Relaxed structures from a DFT study of the Σ3 (111)[1-10] symmetric tilt grain boundary in bcc W

They can include metastable forms and reference structures, such as a clean host or a free molecule. Learned potentials proposed many of the starting structures, and made any amorphous part.

One form of the boundary (W30), relaxed in r2SCAN:
{"group": "P6_3/mmc", "cell": {"a": 4.482, "c": 28.16}, "sites": [["W", "2b", 0, 0, 0.25], ["W", "4e", 0, 0, 0.0492], ["W", "4e", 0, 0, 0.147], ["W", "4f", "1/3", "2/3", 0.016], ["W", "4f", "1/3", "2/3", 0.1129], ["W", "4f", "1/3", "2/3", 0.2059], ["W", "4f", "1/3", "2/3", 0.5813], ["W", "4f", "1/3", "2/3", 0.679]]}

One form of the boundary (W84), relaxed in r2SCAN:
84
Lattice="11.2041 -3.8812 0 2.2408 3.8812 0 0 0 26.3074" pbc="T T T"
W 5.603 -1.941 0.602
W 10.074 -1.935 0.58
W 3.363 1.94 0.589
W 1.117 0.649 1.525
W 10.088 0.644 1.526
W 5.595 0.651 1.524
W 3.36 -0.646 2.431
W 7.84 -0.645 2.442
W 12.327 -0.648 2.419
W 10.097 -1.948 3.25
W 7.848 1.938 3.309
W 3.334 1.956 3.304
W 5.602 0.647 4.269
W 10.116 0.628 4.345
W 1.101 0.658 4.354
W 3.374 -0.654 5.159
W 7.844 -0.648 5.176
W 10.11 -1.956 5.769
W 5.585 -1.931 5.921
W 3.404 1.916 5.859
W 12.336 -0.653 6.438
W 5.622 0.635 7.178
W 10.055 0.663 7.236
W 1.161 0.623 7.254
W 10.054 -1.924 8.31
W 3.386 1.926 8.364
W 7.851 1.936 8.409
W 7.851 -0.652 9.185
W 3.364 -0.649 9.179
W 12.324 -0.647 9.161
W 1.123 0.645 10.068
W 5.606 0.645 10.079
W 10.085 0.646 10.077
W 5.601 -1.94 11.036
W 10.096 -1.948 11.008
W 3.359 1.942 11.02
W 7.85 -0.651 11.916
W 3.36 -0.646 11.915
W 12.327 -0.648 11.928
W 1.12 0.647 12.84
W 5.607 0.644 12.83
W 10.085 0.646 12.829
W 10.082 -1.94 13.743
W 3.371 1.935 13.733
W 5.601 -1.94 13.756
W 7.85 -0.651 14.678
W 3.356 -0.644 14.679
W 12.328 -0.649 14.679
W 1.118 0.648 15.573
W 5.605 0.645 15.595
W 10.085 0.646 15.584
W 3.348 1.948 16.404
W 10.111 -1.956 16.457
W 5.597 -1.938 16.463
W 7.843 -0.647 17.423
W 12.344 -0.658 17.508
W 3.329 -0.628 17.499
W 5.6 0.648 18.33
W 10.071 0.654 18.312
W 3.335 1.956 18.923
W 10.041 -1.916 19.013
W 7.86 1.931 19.074
W 1.109 0.653 19.592
W 7.823 -0.635 20.332
W 3.39 -0.663 20.39
W 12.284 -0.623 20.408
W 10.059 -1.926 21.517
W 3.391 1.924 21.464
W 5.594 -1.936 21.563
W 1.121 0.647 22.314
W 10.081 0.649 22.332
W 5.594 0.652 22.339
W 3.36 -0.646 23.231
W 7.839 -0.645 23.233
W 12.322 -0.645 23.222
W 5.603 -1.941 24.19
W 10.086 -1.942 24.174
W 3.349 1.948 24.162
W 1.118 0.648 25.082
W 10.085 0.646 25.069
W 5.595 0.651 25.07
W 3.36 -0.646 25.983
W 7.838 -0.644 25.984
W 12.325 -0.647 25.994

One form of the boundary (W56), relaxed in r2SCAN:
{"group": "Pnma", "cell": {"a": 26.282, "b": 4.482, "c": 7.762}, "sites": [["W", "4c", 0.0171, 0.75, 0.9171], ["W", "4c", 0.0175, 0.25, 0.4166], ["W", "4c", 0.0514, 0.75, 0.2497], ["W", "4c", 0.0523, 0.25, 0.7507], ["W", "4c", 0.0875, 0.25, 0.0834], ["W", "4c", 0.0875, 0.75, 0.5833], ["W", "4c", 0.1216, 0.25, 0.4176], ["W", "4c", 0.1223, 0.75, 0.9169], ["W", "4c", 0.1528, 0.75, 0.2529], ["W", "4c", 0.1545, 0.25, 0.7462], ["W", "4c", 0.1949, 0.75, 0.5815], ["W", "4c", 0.1951, 0.25, 0.09], ["W", "4c", 0.2259, 0.75, 0.9184], ["W", "4c", 0.2485, 0.75, 0.2543]]}

The boundary's supercell (W120), relaxed in r2SCAN:
120
Lattice="8.9633 0 0 4.4816 7.7624 0 0 0 28.1601" pbc="T T T"
W 6.709 3.865 0.514
W 11.19 3.865 0.514
W 8.949 7.746 0.514
W 13.431 7.746 0.514
W 4.468 2.572 1.423
W 8.949 2.572 1.423
W 6.709 6.453 1.423
W 11.19 6.453 1.423
W 2.228 1.279 2.311
W 6.71 1.279 2.311
W 4.469 5.16 2.311
W 8.95 5.16 2.311
W 6.709 3.865 3.274
W 11.19 3.865 3.273
W 8.949 7.746 3.274
W 13.431 7.746 3.274
W 4.469 2.573 4.172
W 8.951 2.573 4.172
W 6.71 6.454 4.173
W 11.192 6.454 4.173
W 2.228 1.279 4.929
W 6.709 1.279 4.928
W 4.468 5.16 4.929
W 8.95 5.16 4.929
W 0 0 6.172
W 4.482 0 6.171
W 2.241 3.881 6.171
W 6.723 3.881 6.172
W 2.254 1.309 7.415
W 6.736 1.309 7.415
W 4.495 5.19 7.415
W 8.976 5.19 7.415
W 4.495 2.602 8.17
W 8.976 2.602 8.171
W 6.735 6.483 8.171
W 11.217 6.483 8.171
W 0.014 0.016 9.07
W 4.496 0.016 9.07
W 2.255 3.897 9.069
W 6.736 3.897 9.07
W 2.254 1.309 10.032
W 6.736 1.309 10.032
W 4.495 5.19 10.032
W 8.976 5.19 10.033
W 4.495 2.603 10.92
W 8.977 2.604 10.92
W 6.736 6.485 10.92
W 11.218 6.485 10.92
W 0.014 0.016 11.829
W 4.496 0.016 11.829
W 2.255 3.897 11.829
W 6.736 3.897 11.829
W 2.255 1.31 12.76
W 6.736 1.31 12.76
W 4.496 5.191 12.76
W 8.977 5.191 12.76
W 4.496 2.604 13.664
W 8.977 2.604 13.664
W 6.736 6.485 13.664
W 11.218 6.485 13.664
W 0.014 0.016 14.595
W 4.495 0.016 14.594
W 2.255 3.897 14.594
W 6.736 3.897 14.595
W 2.254 1.309 15.503
W 6.736 1.31 15.503
W 4.495 5.191 15.503
W 8.977 5.191 15.503
W 4.494 2.602 16.391
W 8.976 2.602 16.391
W 6.735 6.484 16.391
W 11.217 6.484 16.391
W 0.014 0.016 17.354
W 4.496 0.016 17.354
W 2.255 3.897 17.353
W 6.736 3.897 17.354
W 2.253 1.308 18.253
W 6.735 1.308 18.253
W 4.494 5.189 18.253
W 8.976 5.189 18.252
W 4.495 2.603 19.009
W 8.976 2.603 19.009
W 6.736 6.484 19.008
W 11.217 6.483 19.009
W 0 0 20.252
W 4.482 0 20.251
W 2.241 3.881 20.251
W 6.722 3.881 20.252
W 4.469 2.572 21.495
W 8.95 2.572 21.495
W 6.709 6.453 21.495
W 11.191 6.454 21.495
W 2.228 1.279 22.251
W 6.71 1.279 22.251
W 4.469 5.16 22.251
W 8.95 5.16 22.251
W 11.19 3.865 23.149
W 8.949 7.746 23.15
W 6.709 3.865 23.15
W 13.431 7.746 23.15
W 4.469 2.573 24.113
W 8.95 2.572 24.112
W 6.709 6.454 24.112
W 11.191 6.454 24.112
W 2.227 1.278 25
W 6.709 1.278 25
W 4.468 5.159 25
W 8.95 5.159 25
W 6.709 3.865 25.909
W 11.19 3.865 25.909
W 8.949 7.746 25.909
W 13.431 7.746 25.909
W 4.468 2.571 26.84
W 8.949 2.571 26.84
W 6.708 6.453 26.84
W 11.19 6.453 26.84
W 2.227 1.278 27.744
W 6.708 1.278 27.744
W 4.468 5.159 27.744
W 8.949 5.159 27.744

The cleaved cell (W30), relaxed in r2SCAN:
30
Lattice="4.4816 0 0 2.2408 3.8812 0 0 0 41.1601" pbc="T T F"
W 4.478 0.006 7.422
W 2.237 1.299 8.143
W 4.478 2.593 8.838
W 4.478 0.006 9.909
W 2.237 1.299 10.78
W 4.478 2.593 11.728
W 4.478 0.006 12.639
W 2.237 1.299 13.567
W 4.478 2.593 14.456
W 4.478 0.006 15.385
W 2.237 1.299 16.289
W 4.478 2.593 17.183
W 4.478 0.006 18.143
W 2.237 1.299 19.056
W 4.478 2.593 19.789
W 4.478 0.006 21.038
W 4.478 2.593 22.27
W 2.237 1.299 23.027
W 4.478 0.006 23.926
W 4.478 2.593 24.89
W 2.237 1.299 25.77
W 4.478 0.006 26.683
W 4.478 2.593 27.596
W 2.237 1.299 28.514
W 4.478 0.006 29.437
W 4.478 2.593 30.368
W 2.237 1.299 31.248
W 4.478 0.006 32.298
W 4.478 2.593 33.011
W 2.237 1.299 33.738
